Relaxed structures from a DFT study of an O vacancy near the interface of amorphous HfO2 on amorphous InGa3Zn2O8

They can include metastable forms and reference structures, such as a clean host or a free molecule. Learned potentials proposed many of the starting structures, and made any amorphous part.

A reaction's end (Ga30H2Hf40In10O159Zn20, charge +2), relaxed in r2SCAN:
261
Lattice="11 0 0 0 11 0 0 0 25.96" pbc="T T T"
O 6.225 8.336 0.002
O 0.603 1.349 0.308
O 0.73 7.787 0.532
Ga 1.791 9.249 0.514
O 4.208 10.946 0.647
Ga 0.946 4.41 0.844
O 4.504 5.702 0.82
In 9.486 2.494 0.925
O 3.445 8.406 0.909
Zn 4.731 1.843 0.995
O 10.215 5.637 1.039
O 7.715 9.759 1.376
Zn 7.257 0.719 1.734
O 7.24 5.896 1.719
Zn 6.993 7.886 1.773
In 9.808 9.889 1.806
O 1.004 10.33 1.84
Ga 1.372 1.328 2.043
O 1.741 5.593 1.955
Ga 4.46 9.69 2.046
Zn 5.687 4.61 2.141
O 3.155 1.932 2.224
O 6.118 2.625 2.16
O 9.496 7.786 2.229
O 0.598 3.146 2.289
Ga 0.365 6.882 2.311
O 9.296 0.906 2.378
In 3.379 6.718 2.529
O 8.777 3.621 2.558
Ga 8.895 5.458 2.617
O 5.205 8.034 2.854
O 5.798 10.982 2.947
O 1.593 7.961 3.133
Zn 3.137 3.362 3.485
O 4.337 4.93 3.55
O 3.34 10.089 3.467
Zn 7.436 2.787 3.643
O 10.546 5.772 3.643
Zn 4.116 0.825 3.75
Ga 1.454 9.73 3.705
Ga 0.386 4.165 3.905
O 1.156 0.807 3.954
O 10.259 9.752 3.992
O 8.087 6.15 4.235
In 10.068 0.905 4.446
In 9.136 7.967 4.433
Ga 6.785 10.632 4.467
Ga 5.447 7.915 4.703
O 7.135 8.868 4.652
O 2.011 4.341 4.761
O 3.408 7.041 4.841
O 7.999 1.03 4.882
O 10.396 3.01 4.976
O 3.644 2.051 5.12
O 6.582 3.598 5.113
Ga 3.59 5.268 5.317
Ga 7.183 5.242 5.532
O 1.626 9.493 5.592
O 5.781 6.424 5.71
O 5.84 0.302 5.901
In 1.87 1.216 5.995
Ga 2.752 8.181 6.122
Zn 5.032 2.927 6.182
O 4.601 8.75 6.328
O 9.786 7.924 6.4
O 10.802 0.399 6.494
Ga 7.463 1.168 6.742
Zn 10.98 9.4 6.659
Ga 10.493 3.442 6.766
O 4.107 4.549 6.917
Ga 4.779 10.43 7.113
O 7.937 5.258 7.233
O 1.07 2.639 7.316
O 10.552 5.182 7.282
O 3.076 0.1 7.381
Zn 5.684 7.28 7.421
O 9.092 2.38 7.502
O 6.306 2.357 7.551
Ga 9.139 6.669 7.589
O 2.068 7.496 7.678
O 8.348 10.809 7.72
Ga 9.946 0.709 8.179
O 7.436 7.717 8.178
Zn 0.946 5.947 8.253
In 7.704 3.663 8.647
O 0.413 9.906 8.621
O 5.841 10.485 8.575
Ga 4.222 4.709 8.845
Ga 7.478 9.481 8.829
O 4.574 6.71 8.895
Ga 2.225 10.409 8.894
Zn 1.791 2.702 9.021
Zn 5.496 1.563 9.178
O 3.794 2.897 9.158
O 10.225 6.973 9.171
Ga 2.874 7.457 9.427
O 3.508 9.245 9.529
O 6.038 4.67 9.607
O 2.385 5.528 9.576
O 1.978 0.826 9.989
O 9.936 1.078 10.016
Ga 10.739 8.772 9.985
O 7.21 2.093 10.051
O 8.96 9.409 10.101
In 6.346 6.699 10.198
O 8.876 4.222 10.411
O 6.44 8.889 10.46
Ga 9.577 5.931 10.636
O 1.367 7.93 10.567
O 1.138 3.207 10.75
Ga 4.878 9.924 10.7
O 4.878 0.743 10.788
Ga 8.326 0.972 10.991
Zn 0.505 0.514 11.15
In 3.361 2.052 11.201
O 8.183 6.932 11.156
Ga 1.856 4.876 11.396
Zn 7.234 3.516 11.529
O 3.563 4.101 11.638
O 10.988 5.4 11.659
Ga 7.971 8.859 11.671
O 0.091 9.671 11.835
O 5.118 6.745 11.883
In 10.284 3.184 11.981
O 7.711 10.728 12.198
O 4.511 9.409 12.405
O 8.375 2.144 12.478
Ga 4.757 5.116 12.506
Ga 1.155 8.117 12.474
O 2.114 6.405 12.787
O 2.867 1.031 12.947
O 0.028 1.343 12.851
O 6.223 4.125 12.968
Zn 5.711 8.117 13.218
O 1.317 3.824 13.308
O 10.6 7.501 13.401
O 7.611 8.302 13.369
Zn 10.373 10.443 13.467
Zn 3.458 10.282 13.646
O 9.719 4.24 13.765
Hf 0.232 5.602 13.827
Hf 7.428 0.837 14.075
Hf 1.613 2.065 14.073
O 2.124 8.677 14.063
O 4.271 5.28 14.341
Zn 8.939 7.57 14.546
O 5.746 2.035 14.693
Hf 3.182 6.97 14.687
O 8.901 10.695 14.742
Hf 5.673 4.026 15.026
O 4.925 7.986 14.989
O 0.438 10.68 15.104
O 8.514 2.161 15.323
O 1.636 5.737 15.317
O 6.123 10.635 15.306
O 3.089 2.542 15.5
O 3.277 10.646 15.545
O 7.257 5.097 15.564
O 10.041 6.002 15.58
Hf 9.072 4.149 15.73
O 0.504 2.082 15.776
Hf 9.943 0.832 16.125
Hf 4.613 1.02 16.103
O 7.962 7.935 16.189
Hf 1.577 9.454 16.158
Hf 6.167 8.876 16.459
O 2.701 7.674 16.601
O 10.978 8.123 16.754
O 5.404 3.902 17.023
O 10.92 4.087 16.979
Hf 0.639 6.206 17.023
Hf 1.83 2.957 17.153
O 5.447 7.178 17.544
O 5.939 1.164 17.642
O 10.077 10.385 17.566
O 8.402 4.281 17.661
Hf 6.811 5.634 17.782
Hf 9.141 8.493 17.807
O 9.491 1.814 17.919
O 3.484 1.854 17.905
O 2.211 10.049 17.921
O 2.154 4.823 17.961
O 4.948 9.68 18.031
O 7.483 9.69 17.976
Hf 3.644 8.089 18.443
O 1.029 1.741 18.584
O 8.198 6.842 18.704
Hf 5.28 2.811 18.788
Hf 9.993 3.639 18.824
O 10.697 5.775 18.842
O 1.626 7.507 18.994
Hf 6.367 10.909 19.24
Hf 10.042 0.414 19.309
Hf 2.609 0.473 19.335
O 6.006 4.774 19.391
O 3.812 6.464 19.706
O 10.101 8.442 19.683
O 6.903 2.055 19.816
Hf 1.761 5.618 19.823
O 4.58 0.86 20.026
O 0.666 3.916 20.223
O 8.784 4.49 20.201
O 3.155 9.353 20.21
O 0.735 10.72 20.179
O 8.353 10.755 20.235
O 4.21 3.353 20.436
Hf 9.434 6.452 20.425
O 9.81 2.098 20.532
Hf 0.983 8.724 20.627
O 6.075 9.692 21.026
Hf 4.744 5.235 21.113
O 2.292 1.619 21.184
Hf 7.672 3.175 21.302
O 0.393 6.669 21.259
O 8.044 7.644 21.365
Hf 0.535 2.441 21.536
O 2.648 5.316 21.643
Hf 7.909 9.557 21.835
Hf 4.28 8.909 21.934
Hf 4.197 1.918 21.978
O 6.603 4.788 21.975
O 5.28 7.07 22.067
O 2.303 8.128 22.257
O 10.811 9.326 22.301
O 9.05 5.605 22.416
O 6.235 2.017 22.503
O 4.11 10.864 22.532
O 4.216 3.845 22.93
Hf 1.682 6.383 22.979
Hf 7.193 6.537 22.951
O 8.661 2.841 23.054
O 0.533 3.704 23.125
O 0.278 1.137 23.283
H 9.862 7.659 23.351
O 8.657 10.675 23.471
O 7.18 8.576 23.57
H 9.277 8.003 23.659
Hf 10.693 10.351 23.879
Hf 9.622 4.446 23.96
O 3.124 1.654 24.081
O 4.207 8.832 24.061
O 0.093 6.145 24.298
Hf 7.075 2.045 24.39
O 3.135 6.192 24.368
O 5.795 5.804 24.537
O 6.01 0.167 24.639
Hf 3.861 10.781 24.552
Hf 1.276 2.313 24.664
Hf 4.152 4.362 24.802
O 8.436 6.184 24.768
O 1.739 10.117 24.844
Hf 7.47 9.868 25.18
O 5.462 2.888 25.387
O 8.149 3.616 25.369
Hf 4.597 7.336 25.383
O 9.678 9.28 25.513
O 10.753 3.586 25.551
O 2.377 3.778 25.673
Hf 10.036 7.153 25.654
O 8.121 0.987 25.866
Zn 7.142 5.192 25.888

A reaction's end (Ga30H2Hf40In10O159Zn20, charge +2), relaxed in HSE06:
261
Lattice="11 0 0 0 11 0 0 0 25.96" pbc="T T T"
O 6.319 8.362 0.016
Ga 0.893 4.889 0.172
O 0.748 1.305 0.32
O 4.528 5.759 0.739
O 0.663 7.9 0.658
Ga 1.854 9.254 0.684
O 4.246 10.988 0.669
O 10.252 5.82 0.939
O 3.51 8.45 0.933
Zn 4.758 1.912 1.023
In 9.754 2.471 1.098
O 7.696 9.979 1.314
Zn 7.297 0.889 1.693
O 1.831 5.49 1.684
O 7.2 5.87 1.723
Zn 7.094 7.958 1.819
In 9.749 9.87 1.882
O 0.976 10.335 1.893
Ga 1.408 1.286 2.119
O 6.241 2.617 2.136
Zn 5.734 4.58 2.147
Ga 4.521 9.781 2.116
O 3.151 2.032 2.188
Ga 0.5 6.755 2.25
O 9.109 7.822 2.288
O 0.562 2.996 2.369
O 9.349 0.892 2.473
In 3.473 6.764 2.496
O 8.882 3.711 2.559
Ga 8.892 5.577 2.564
Zn 2.641 3.842 2.705
O 5.232 8.088 2.881
O 5.761 0.06 2.978
O 1.687 7.907 3.051
O 4.234 4.912 3.376
O 3.297 10.183 3.426
O 10.595 5.772 3.536
Zn 4.023 1.002 3.727
Zn 7.568 2.83 3.667
Ga 1.472 9.681 3.748
Ga 0.175 4.047 3.883
O 1.17 0.741 4.047
O 10.293 9.672 3.99
O 8.179 6.095 4.282
In 10.091 0.821 4.531
O 1.902 4.248 4.544
In 9.087 7.969 4.492
Ga 6.755 10.675 4.457
O 7.139 8.912 4.632
Ga 5.494 7.919 4.722
O 8.017 1.006 4.924
O 3.405 6.887 4.854
O 10.25 2.969 5.04
O 6.57 3.616 5.056
Ga 3.446 5.056 5.172
O 3.678 1.952 5.294
Ga 7.213 5.22 5.548
O 1.602 9.292 5.577
O 5.884 6.458 5.705
O 5.877 0.235 5.96
In 1.899 1.246 6.037
Ga 2.759 8.024 6.123
Zn 5.064 2.92 6.173
O 4.574 8.701 6.297
O 9.745 7.906 6.444
O 10.821 0.338 6.552
Zn 0.027 9.322 6.718
Ga 7.447 1.099 6.774
Ga 10.449 3.413 6.817
O 4.07 4.542 6.834
Ga 4.739 10.381 7.099
O 1.052 2.647 7.322
O 7.947 5.199 7.256
O 10.542 5.16 7.286
Zn 5.657 7.229 7.421
O 3.023 10.992 7.383
O 6.326 2.333 7.557
O 9.093 2.332 7.573
Ga 9.121 6.628 7.617
O 2.046 7.451 7.709
O 8.327 10.764 7.768
Ga 9.924 0.656 8.206
O 7.407 7.662 8.211
Zn 0.919 5.918 8.283
O 5.797 10.415 8.575
In 7.688 3.622 8.675
O 0.405 9.842 8.669
Ga 4.206 4.68 8.778
Ga 7.447 9.426 8.843
O 4.542 6.669 8.887
Ga 2.209 10.355 8.918
Zn 1.778 2.672 9.033
O 3.775 2.884 9.149
Zn 5.485 1.532 9.171
O 10.195 6.918 9.205
Ga 2.849 7.406 9.449
O 6.014 4.653 9.555
O 2.368 5.481 9.595
O 3.466 9.19 9.586
O 1.965 0.796 9.987
O 9.91 1.012 10.038
Ga 10.719 8.716 10.017
O 7.18 2.071 10.086
O 8.94 9.345 10.121
In 6.318 6.655 10.195
O 8.859 4.18 10.441
O 6.416 8.847 10.469
O 1.336 7.859 10.596
Ga 9.549 5.888 10.671
Ga 4.858 9.887 10.7
O 4.844 0.704 10.765
O 1.102 3.169 10.761
Ga 8.306 0.948 11.006
Zn 0.489 0.479 11.149
In 3.349 2.009 11.196
O 8.143 6.88 11.165
Ga 1.836 4.825 11.399
Zn 7.247 3.488 11.567
O 3.529 4.035 11.681
O 10.97 5.357 11.686
Ga 7.94 8.826 11.668
O 0.097 9.629 11.849
O 5.093 6.688 11.874
In 10.283 3.155 12.018
O 7.683 10.705 12.202
O 4.508 9.385 12.41
O 8.382 2.11 12.496
Ga 4.725 5.07 12.515
Ga 1.142 8.067 12.491
O 2.104 6.361 12.815
O 2.867 1.001 12.948
O 0.032 1.317 12.857
O 6.208 4.107 12.98
Zn 5.689 8.07 13.201
O 1.3 3.782 13.327
O 10.592 7.45 13.414
O 7.589 8.272 13.359
Zn 10.397 10.421 13.473
Zn 3.442 10.245 13.647
O 9.717 4.208 13.797
Hf 0.239 5.559 13.848
Hf 7.427 0.804 14.079
Hf 1.614 2.023 14.081
O 2.111 8.638 14.078
O 4.28 5.255 14.358
Zn 8.921 7.524 14.516
O 5.753 2.022 14.712
Hf 3.177 6.938 14.703
O 8.915 10.678 14.73
Hf 5.692 4.011 15.035
O 4.92 7.95 14.987
O 0.472 10.688 15.106
O 8.513 2.133 15.327
O 1.647 5.703 15.345
O 6.117 10.618 15.298
O 3.086 2.506 15.507
O 7.284 5.055 15.594
O 10.06 5.956 15.606
O 3.278 10.612 15.557
O 0.5 2.095 15.779
Hf 9.096 4.104 15.767
Hf 9.955 0.822 16.104
Hf 4.614 0.993 16.102
O 7.958 7.91 16.159
Hf 1.583 9.438 16.175
Hf 6.164 8.851 16.441
O 2.711 7.661 16.618
O 10.995 8.092 16.749
O 5.411 3.923 17.041
O 10.939 4.074 17.016
Hf 0.644 6.172 17.038
Hf 1.839 2.952 17.154
O 10.089 10.37 17.531
O 5.933 1.173 17.633
O 5.479 7.164 17.556
O 8.433 4.261 17.7
Hf 6.832 5.601 17.791
Hf 9.135 8.481 17.753
O 3.484 1.845 17.9
O 9.53 1.813 17.892
O 7.482 9.677 17.931
O 2.157 4.809 17.986
O 4.948 9.668 18.003
O 2.188 10.032 17.952
Hf 3.674 8.061 18.445
O 1.049 1.737 18.597
O 8.243 6.823 18.674
Hf 5.273 2.813 18.79
Hf 10.033 3.631 18.863
O 10.757 5.742 18.898
O 1.656 7.502 19.035
Hf 6.383 10.899 19.214
Hf 10.059 0.408 19.264
Hf 2.633 0.482 19.33
O 6.071 4.737 19.426
O 10.129 8.419 19.591
O 3.83 6.407 19.662
O 6.893 2.063 19.812
Hf 1.78 5.595 19.865
O 4.596 0.903 20.008
O 8.353 10.774 20.149
O 8.845 4.504 20.248
O 3.208 9.328 20.208
O 0.742 10.746 20.221
O 0.723 3.883 20.298
O 4.172 3.42 20.415
Hf 9.452 6.478 20.418
O 9.835 2.077 20.474
Hf 0.954 8.732 20.552
O 6.12 9.715 20.971
Hf 4.762 5.288 21.136
O 2.341 1.585 21.181
Hf 7.623 3.227 21.267
O 0.411 6.754 21.285
O 8.021 7.655 21.303
Hf 0.542 2.319 21.516
O 2.665 5.535 21.719
Hf 8.057 9.582 21.795
Hf 4.37 9.029 21.897
Hf 4.222 1.986 21.952
O 6.638 4.878 21.972
O 5.267 7.155 22.034
O 10.249 9.374 22.042
O 2.168 8.438 22.362
O 6.238 2.128 22.52
O 9.124 5.703 22.451
O 4.267 10.957 22.532
O 4.236 3.93 22.888
Hf 7.226 6.638 22.924
O 8.704 2.824 22.951
Hf 1.67 6.615 23.016
O 0.465 3.525 23.108
O 0.39 0.954 23.275
O 7.215 8.677 23.508
O 8.617 10.787 23.489
Hf 10.533 10.231 23.743
Hf 9.642 4.399 23.867
H 0.161 8.227 24.003
O 3.157 1.654 24.082
O 4.261 8.956 24.072
H 2.101 9.298 24.235
Hf 7.154 2.209 24.396
O 3.139 6.362 24.377
O 0.298 5.887 24.486
O 5.808 5.934 24.472
Hf 1.288 2.248 24.647
Hf 4.121 10.925 24.569
O 6.118 0.3 24.708
O 8.482 6.516 24.708
Hf 4.19 4.466 24.759
O 1.873 9.998 24.878
O 8.043 3.921 25.075
Hf 7.51 9.908 25.173
O 5.431 2.971 25.39
O 2.342 3.885 25.422
Hf 4.654 7.425 25.377
O 10.702 3.527 25.532
Hf 10.125 7.33 25.454
O 9.608 9.373 25.493
Zn 7.202 5.463 25.831
O 8.259 1.292 25.881

A reaction's end (Ga30H2Hf40In10O159Zn20, charge +2), relaxed in HSE06:
261
Lattice="11 0 0 0 11 0 0 0 25.96" pbc="T T T"
Ga 0.922 4.989 0.107
O 0.642 1.361 0.348
O 0.689 7.828 0.62
Ga 1.8 9.279 0.57
O 4.23 10.989 0.65
O 4.545 5.753 0.731
O 3.478 8.456 0.894
Zn 4.737 1.886 0.975
In 9.752 2.507 1.083
O 10.241 5.692 1.068
O 7.645 10.005 1.306
Zn 7.261 0.908 1.677
O 1.841 5.481 1.678
O 7.198 5.841 1.733
O 9.114 7.829 1.845
Zn 7.037 7.942 1.771
In 9.711 9.941 1.834
O 0.951 10.308 1.893
Ga 1.37 1.279 2.12
O 6.202 2.597 2.148
Ga 4.492 9.783 2.078
O 3.12 2.017 2.17
Zn 5.721 4.551 2.161
Ga 0.542 6.716 2.299
O 0.554 2.998 2.422
In 3.488 6.759 2.431
O 9.335 0.923 2.476
O 8.859 3.661 2.608
Ga 8.88 5.5 2.579
Zn 2.612 3.827 2.703
O 5.219 8.087 2.848
O 5.734 0.06 2.974
O 1.709 7.88 3.068
O 4.215 4.915 3.368
O 3.31 10.176 3.431
O 10.57 5.803 3.594
Zn 4.027 1.015 3.702
Zn 7.529 2.772 3.687
Ga 1.512 9.665 3.704
Ga 0.168 4.058 3.918
O 10.143 9.608 3.926
O 1.132 0.692 4.044
O 8.15 6.156 4.235
Ga 6.725 10.665 4.447
In 10.062 0.813 4.525
O 1.895 4.293 4.553
In 9.035 7.982 4.564
O 7.095 8.899 4.61
Ga 5.42 7.904 4.704
O 3.453 6.922 4.85
O 7.989 1.004 4.921
O 6.544 3.65 5.035
O 10.249 2.963 5.063
Ga 3.453 5.08 5.157
O 3.658 1.952 5.279
Ga 7.21 5.239 5.532
O 1.557 9.267 5.537
O 5.903 6.483 5.711
O 5.862 0.232 5.959
In 1.88 1.231 6.022
Ga 2.745 8.039 6.117
Zn 5.045 2.928 6.164
O 4.555 8.712 6.306
O 10.794 0.32 6.534
O 9.733 7.908 6.487
Zn 0.032 9.314 6.738
Ga 7.426 1.086 6.779
Ga 10.443 3.406 6.837
O 4.065 4.559 6.822
Ga 4.726 10.387 7.106
O 7.958 5.195 7.23
O 1.037 2.615 7.33
O 10.54 5.152 7.311
Zn 5.649 7.25 7.421
O 2.998 10.978 7.369
O 6.315 2.339 7.545
O 9.081 2.325 7.579
Ga 9.113 6.621 7.648
O 2.031 7.47 7.704
O 8.319 10.757 7.765
Ga 9.917 0.651 8.204
O 7.4 7.657 8.226
Zn 0.915 5.927 8.295
O 5.793 10.425 8.573
In 7.681 3.625 8.67
O 0.397 9.856 8.674
Ga 4.205 4.694 8.768
O 4.535 6.684 8.885
Ga 7.441 9.428 8.851
Ga 2.204 10.364 8.925
Zn 1.782 2.676 9.03
O 3.775 2.897 9.139
Zn 5.477 1.551 9.172
O 10.193 6.923 9.22
Ga 2.846 7.42 9.445
O 6.013 4.67 9.53
O 2.368 5.494 9.59
O 3.467 9.202 9.584
O 1.964 0.805 9.991
O 9.906 1.014 10.036
Ga 10.715 8.728 10.028
O 7.175 2.079 10.085
O 8.936 9.352 10.125
In 6.315 6.664 10.195
O 8.852 4.19 10.435
O 6.415 8.859 10.473
O 1.337 7.875 10.591
Ga 9.543 5.894 10.684
Ga 4.857 9.899 10.704
O 4.834 0.716 10.759
O 1.115 3.178 10.761
Ga 8.304 0.958 11.007
Zn 0.486 0.488 11.151
In 3.343 2.025 11.2
O 8.137 6.889 11.171
Ga 1.844 4.84 11.397
Zn 7.258 3.496 11.575
O 3.538 4.051 11.669
O 10.972 5.357 11.681
Ga 7.939 8.836 11.677
O 0.095 9.639 11.849
O 5.102 6.698 11.88
In 10.294 3.159 12.021
O 7.68 10.717 12.207
O 4.517 9.395 12.414
O 8.393 2.119 12.494
Ga 4.729 5.079 12.52
Ga 1.149 8.079 12.49
O 2.109 6.369 12.801
O 0.042 1.323 12.86
O 2.875 1.017 12.952
O 6.205 4.105 12.98
Zn 5.699 8.081 13.211
O 1.308 3.788 13.331
O 10.597 7.46 13.405
O 7.6 8.284 13.37
Zn 10.403 10.432 13.481
Zn 3.453 10.261 13.649
O 9.723 4.216 13.791
Hf 0.245 5.569 13.839
Hf 7.432 0.813 14.09
Hf 1.623 2.032 14.091
O 2.12 8.65 14.07
O 4.282 5.266 14.359
Zn 8.933 7.543 14.533
O 5.756 2.028 14.725
Hf 3.189 6.958 14.703
O 8.92 10.689 14.741
Hf 5.689 4.018 15.042
O 4.933 7.965 14.994
O 0.472 10.692 15.113
O 8.521 2.142 15.334
O 1.651 5.729 15.329
O 6.13 10.629 15.307
O 3.091 2.513 15.522
O 7.283 5.069 15.583
O 10.06 5.97 15.593
O 3.286 10.626 15.553
O 0.51 2.092 15.79
Hf 9.093 4.116 15.757
Hf 9.96 0.829 16.123
Hf 4.623 0.998 16.122
O 7.981 7.933 16.182
Hf 1.593 9.451 16.182
Hf 6.184 8.869 16.456
O 2.722 7.679 16.613
O 10.997 8.107 16.759
O 5.42 3.927 17.043
O 10.942 4.082 17.004
Hf 0.635 6.18 17.019
Hf 1.846 2.945 17.169
O 5.95 1.176 17.647
O 5.485 7.183 17.555
O 10.108 10.387 17.559
O 8.432 4.282 17.688
Hf 6.84 5.625 17.788
Hf 9.152 8.501 17.79
O 9.538 1.831 17.906
O 3.498 1.853 17.92
O 2.218 10.05 17.943
O 2.167 4.824 17.959
O 4.968 9.687 18.004
O 7.498 9.693 17.957
Hf 3.685 8.094 18.44
O 1.053 1.706 18.595
O 8.241 6.841 18.683
Hf 5.297 2.817 18.796
Hf 10.026 3.653 18.852
O 10.752 5.776 18.872
O 1.668 7.532 19.033
Hf 6.42 10.923 19.247
Hf 10.119 0.442 19.287
Hf 2.651 0.474 19.36
O 6.069 4.762 19.413
O 10.135 8.433 19.645
O 3.838 6.439 19.67
O 6.925 2.069 19.815
Hf 1.803 5.62 19.825
O 4.614 0.899 20.032
O 0.731 3.918 20.229
O 8.847 4.517 20.242
O 3.226 9.368 20.194
O 0.775 10.714 20.24
O 8.408 10.791 20.177
O 4.218 3.403 20.425
Hf 9.458 6.488 20.424
O 9.873 2.111 20.503
Hf 0.993 8.713 20.581
O 6.155 9.747 21.013
Hf 4.791 5.278 21.118
O 2.329 1.64 21.185
Hf 7.659 3.226 21.291
O 0.416 6.716 21.278
O 8.037 7.681 21.305
Hf 0.567 2.453 21.545
O 2.679 5.419 21.672
Hf 8.089 9.598 21.816
Hf 4.373 9.008 21.898
Hf 4.234 1.97 21.973
O 6.661 4.875 21.969
O 5.306 7.146 22.019
O 2.264 8.243 22.249
O 10.325 9.37 22.208
O 9.123 5.735 22.44
O 6.263 2.112 22.51
O 4.17 10.938 22.542
O 4.277 3.921 22.887
Hf 7.241 6.652 22.919
O 8.721 2.889 22.988
Hf 1.694 6.471 22.977
O 0.526 3.698 23.125
O 0.325 1.119 23.279
O 7.285 8.68 23.53
O 8.592 10.88 23.492
Hf 10.522 10.406 23.815
Hf 9.614 4.499 23.935
H 0.37 8.27 23.928
O 4.289 8.912 24.027
O 3.133 1.7 24.084
H 0.997 8.641 24.17
Hf 7.151 2.171 24.394
O 3.145 6.314 24.358
O 5.811 5.93 24.46
O 0.221 6.04 24.564
Hf 3.867 10.842 24.565
O 6.035 0.301 24.706
Hf 1.277 2.308 24.682
O 8.496 6.416 24.733
Hf 4.214 4.45 24.75
O 1.839 10.162 24.917
O 8.062 3.863 25.162
Hf 7.442 9.972 25.162
Hf 4.635 7.428 25.348
O 5.459 2.983 25.404
O 2.354 3.919 25.433
O 10.722 3.59 25.531
O 9.639 9.389 25.465
Zn 7.131 5.386 25.838
O 8.26 1.242 25.872
Hf 9.871 7.323 25.866
O 6.305 8.359 25.946
